Relaxed surfaces of BaB3C2N (C2/c)

Miller indices refer to the conventional cell with roughly a = 7.9 Å, b = 4.6 Å, c = 10.5 Å, beta = 102.5°. A slab's termination, or an adsorbate's site, needn't be the most stable one. Unless it was free, the lattice is the bulk crystal's, which may come from another functional.

A (001) slab (24 B, 8 Ba, 16 C and 8 N atoms), relaxed in r2SCAN:
56
Lattice="4.5947 0 0 0 7.9371 0 0 0 36.3409" pbc="T T F"
Ba 4.575 1.995 8.252
B 2.758 4.194 10.316
B 0.403 5.496 10.321
N 3.498 5.493 10.279
B 2.752 6.795 10.322
C 3.505 0.225 10.389
C 1.209 4.168 10.352
B 0.464 0.202 10.471
C 1.21 6.811 10.456
N 1.201 1.533 10.625
B 2.705 1.534 10.585
B 0.47 2.873 10.68
C 3.506 2.867 10.668
Ba 2.443 5.108 12.915
Ba 4.504 1.11 13.115
C 0.98 2.999 15.505
N 0.99 5.658 15.508
B 4.079 5.66 15.545
B 1.728 6.975 15.494
C 3.278 6.983 15.458
B 4.025 3.001 15.572
B 1.728 4.344 15.607
B 4.025 0.367 15.732
B 1.781 1.684 15.66
N 3.287 1.687 15.691
C 3.277 4.344 15.678
C 0.98 0.362 15.775
Ba 2.214 6.182 18.113
Ba 0.083 2.199 18.227
C 1.317 0.082 20.566
B 2.867 0.076 20.609
N 3.605 6.694 20.65
B 0.569 4.037 20.734
C 3.615 4.037 20.663
B 0.516 6.697 20.681
B 0.569 1.406 20.847
N 1.307 2.723 20.833
B 2.813 2.721 20.796
C 1.318 5.382 20.836
B 2.867 5.38 20.769
C 3.614 1.398 20.883
Ba 2.388 7.271 23.226
Ba 4.449 3.273 23.426
B 1.827 5.508 25.661
C 3.387 5.514 25.673
N 1.097 6.848 25.716
B 4.187 6.847 25.756
B 1.833 0.242 25.87
C 1.088 1.57 25.885
C 3.387 0.218 25.952
B 4.14 1.585 26.019
B 1.894 2.885 26.02
C 1.089 4.213 25.989
B 4.134 4.187 26.025
N 3.394 2.888 26.062
Ba 2.317 6.386 28.088

A (001) slab (12 B, 4 Ba, 8 C and 4 N atoms), relaxed in r2SCAN with the first 14 atoms held:
28
Lattice="4.5856 0 0 2.2836 3.9765 0 0 0 33.902" pbc="T T F"
Ba 5.914 3.424 13.035
B 4.592 1.98 15.533
C 3.814 3.32 15.474
B 2.27 0.698 15.603
N 1.516 2 15.603
C 3.813 0.664 15.732
B 2.285 3.298 15.672
Ba 4.96 2.871 18.17
C 3.823 1.101 20.609
B 0.781 1.068 20.738
B 3.049 2.444 20.668
N 3.818 3.742 20.738
B 5.327 3.763 20.808
C 1.52 2.423 20.867
Ba 0.192 0.112 7.962
C 5.804 2.198 10.332
B 2.76 2.167 10.448
B 5.031 3.543 10.367
N 3.518 0.863 10.453
B 5.024 0.887 10.553
C 3.499 3.523 10.569
Ba 4.051 2.365 23.358
C 1.736 1.022 25.874
C 6.32 3.675 25.874
B 4.775 1.063 25.976
N 4.028 2.349 26.019
B 2.528 2.359 25.971
B 4.771 3.659 25.973
